Relaxed structures from a DFT study of these cases:
- KNbO3 (R3m)
- perovskite KNbO3; stress-free
- ilmenite-type KNbO3; stress-free
- 4H hexagonal KNbO3; stress-free
- defect-pyrochlore KNbO3; stress-free

They can include metastable forms, forms that only their symmetry keeps from distorting, and reference structures, such as a clean host or a free molecule. Many lattices were held, and may come from another functional. Learned potentials proposed many of the starting structures, and made any amorphous part.

A crystal, started in the perovskite structure (KNbO3), loosely relaxed in PBEsol with the lattice free:
{"group": "Amm2", "cell": {"a": 3.962, "b": 5.684, "c": 5.703}, "sites": [["K", "2a", 0, 0, 0.9892], ["Nb", "2b", 0.5, 0, 0.4768], ["O", "2a", 0, 0, 0.51], ["O", "4e", 0.5, 0.248, 0.2575]]}

A crystal, started in the perovskite structure (KNbO3), loosely relaxed in PBEsol with the lattice free:
{"group": "Cmc2_1", "cell": {"a": 5.63, "b": 5.635, "c": 8.092}, "sites": [["K", "4a", 0, 0.4981, 0.002], ["Nb", "4a", 0, 0.0127, 0.7451], ["O", "4a", 0, 0.0003, 0.5139], ["O", "8b", 0.2491, 0.2557, 0.2627]]}

A crystal, started in the perovskite structure (KNbO3), relaxed in PBEsol with the lattice free:
{"group": "R3m", "cell": {"a": 5.658, "c": 6.949}, "sites": [["K", "3a", 0, 0, 0.0148], ["Nb", "3a", 0, 0, 0.5254], ["O", "9b", 0.1671, 0.3342, 0.3329]]}

A crystal, started in the perovskite structure (KNbO3), relaxed in r2SCAN+rVV10 with the lattice free:
{"group": "R3m", "cell": {"a": 5.661, "c": 6.955}, "sites": [["K", "3a", 0, 0, 0.0145], ["Nb", "3a", 0, 0, 0.5261], ["O", "9b", 0.1673, 0.3346, 0.3329]]}

A crystal, started in the perovskite structure (KNbO3), relaxed in LDA with the lattice free:
{"group": "Amm2", "cell": {"a": 3.942, "b": 5.617, "c": 5.626}, "sites": [["K", "2a", 0, 0, 0.9849], ["Nb", "2b", 0.5, 0, 0.4758], ["O", "2a", 0, 0, 0.5018], ["O", "4e", 0.5, 0.25, 0.2491]]}

A crystal, started in the ilmenite structure (KNbO3), relaxed in PBEsol with the lattice free:
{"group": "R-3", "cell": {"a": 5.438, "c": 17.579}, "sites": [["K", "6c", 0, 0, 0.3624], ["Nb", "6c", 0, 0, 0.1548], ["O", "18f", 0.0078, 0.5784, 0.434]]}

A crystal, started in the ilmenite structure (KNbO3), loosely relaxed in r2SCAN+rVV10 with the lattice free:
{"group": "R-3", "cell": {"a": 5.444, "c": 17.493}, "sites": [["K", "6c", 0, 0, 0.3616], ["Nb", "6c", 0, 0, 0.1542], ["O", "18f", 0.0075, 0.5798, 0.4337]]}

A crystal, started in the ilmenite structure (KNbO3), loosely relaxed in LDA with the lattice free:
{"group": "R-3", "cell": {"a": 5.393, "c": 17.148}, "sites": [["K", "6c", 0, 0, 0.3619], ["Nb", "6c", 0, 0, 0.1547], ["O", "18f", 0.0092, 0.5805, 0.4328]]}

A crystal, started in the hexagonal perovskite structure (KNbO3), loosely relaxed in PBEsol with the lattice free:
{"group": "C222_1", "cell": {"a": 5.929, "b": 10.071, "c": 9.643}, "sites": [["K", "4a", 0.0356, 0.5, 0.5], ["K", "4b", 0, 0.1645, 0.25], ["Nb", "8c", 0.0455, 0.1652, 0.6068], ["O", "4a", 0.0037, 0, 0], ["O", "4b", 0, 0.3053, 0.75], ["O", "8c", 0.2188, 0.0869, 0.7439], ["O", "8c", 0.236, 0.2509, 0.9956]]}

A crystal, started in the hexagonal perovskite structure (KNbO3), relaxed in PBEsol with the lattice free:
{"group": "P2_1", "cell": {"a": 5.834, "b": 9.658, "c": 5.855, "beta": 119.0}, "sites": [["K", "2a", 0.163, 0.7517, 0.8331], ["K", "2a", 0.469, 0.9755, 0.4642], ["Nb", "2a", 0.1256, 0.11, 0.7908], ["Nb", "2a", 0.2075, 0.3972, 0.8818], ["O", "2a", 0.0097, 0.0042, 0.0055], ["O", "2a", 0.0099, 0.4999, 0.5102], ["O", "2a", 0.1263, 0.7481, 0.3007], ["O", "2a", 0.3092, 0.2559, 0.6991], ["O", "2a", 0.3097, 0.2637, 0.137], ["O", "2a", 0.4919, 0.0112, 0.9878]]}

A crystal, started in the hexagonal perovskite structure (KNbO3), loosely relaxed in r2SCAN+rVV10 with the lattice free:
{"group": "P2_1", "cell": {"a": 5.823, "b": 9.664, "c": 5.833, "beta": 119.01}, "sites": [["K", "2a", 0.165, 0.7517, 0.8335], ["K", "2a", 0.4694, 0.9914, 0.467], ["Nb", "2a", 0.1224, 0.1089, 0.7899], ["Nb", "2a", 0.209, 0.3958, 0.8811], ["O", "2a", 0.0088, 0.0026, 0.0065], ["O", "2a", 0.0108, 0.4977, 0.5105], ["O", "2a", 0.1313, 0.7453, 0.3047], ["O", "2a", 0.3076, 0.2536, 0.6962], ["O", "2a", 0.3087, 0.2615, 0.1363], ["O", "2a", 0.4909, 0.009, 0.9879]]}

A crystal, started in the hexagonal perovskite structure (KNbO3), loosely relaxed in LDA with the lattice free:
{"group": "P2_1", "cell": {"a": 5.752, "b": 9.591, "c": 5.774, "beta": 119.12}, "sites": [["K", "2a", 0.1641, 0.7524, 0.8344], ["K", "2a", 0.4729, 0.9694, 0.4665], ["Nb", "2a", 0.1305, 0.1117, 0.7925], ["Nb", "2a", 0.2021, 0.3987, 0.8776], ["O", "2a", 0.0059, 0.4979, 0.5091], ["O", "2a", 0.0141, 0.0046, 0.0079], ["O", "2a", 0.1289, 0.7493, 0.3035], ["O", "2a", 0.3097, 0.2627, 0.1354], ["O", "2a", 0.311, 0.257, 0.6955], ["O", "2a", 0.4951, 0.0138, 0.9905]]}

A crystal, started in the pyrochlore structure (KNbO3), relaxed in PBEsol with the lattice free:
{"group": "Cc", "cell": {"a": 10.57, "b": 10.582, "c": 7.473, "beta": 134.99}, "sites": [["K", "4a", 0.1246, 0, 0.7495], ["K", "4a", 0.373, 0.2522, 0.7495], ["Nb", "4a", 0.1105, 0.4984, 0.2428], ["Nb", "4a", 0.3776, 0.2611, 0.2532], ["O", "4a", 0.1228, 0.4365, 0.4991], ["O", "4a", 0.125, 0.1864, 0.0004], ["O", "4a", 0.3128, 0.3757, 0.3775], ["O", "4a", 0.313, 0.3761, 0.9997], ["O", "4a", 0.4345, 0.1254, 0.1217], ["O", "4a", 0.4349, 0.1258, 0.4993]]}

A crystal, started in the pyrochlore structure (KNbO3), loosely relaxed in r2SCAN+rVV10 with the lattice free:
{"group": "Cc", "cell": {"a": 10.571, "b": 10.586, "c": 7.476, "beta": 134.98}, "sites": [["K", "4a", 0.1246, 0.0002, 0.749], ["K", "4a", 0.3735, 0.2526, 0.7501], ["Nb", "4a", 0.1095, 0.4979, 0.2427], ["Nb", "4a", 0.3778, 0.2619, 0.253], ["O", "4a", 0.123, 0.4361, 0.4992], ["O", "4a", 0.1248, 0.186, 0.0001], ["O", "4a", 0.3132, 0.3756, 0.3781], ["O", "4a", 0.3135, 0.3759, 0.9999], ["O", "4a", 0.4343, 0.1253, 0.1211], ["O", "4a", 0.4345, 0.1257, 0.4995]]}

A crystal, started in the pyrochlore structure (KNbO3), loosely relaxed in LDA with the lattice free:
{"group": "Cc", "cell": {"a": 10.468, "b": 10.469, "c": 7.402, "beta": 134.99}, "sites": [["K", "4a", 0.1235, 0.0001, 0.2496], ["K", "4a", 0.3727, 0.2508, 0.7492], ["Nb", "4a", 0.119, 0.4991, 0.2467], ["Nb", "4a", 0.3751, 0.2537, 0.2507], ["O", "4a", 0.1225, 0.4353, 0.4991], ["O", "4a", 0.1238, 0.1853, 0.9999], ["O", "4a", 0.3127, 0.3753, 0.3788], ["O", "4a", 0.3128, 0.3755, 0.9993], ["O", "4a", 0.4333, 0.1255, 0.4992], ["O", "4a", 0.4333, 0.1253, 0.1201]]}
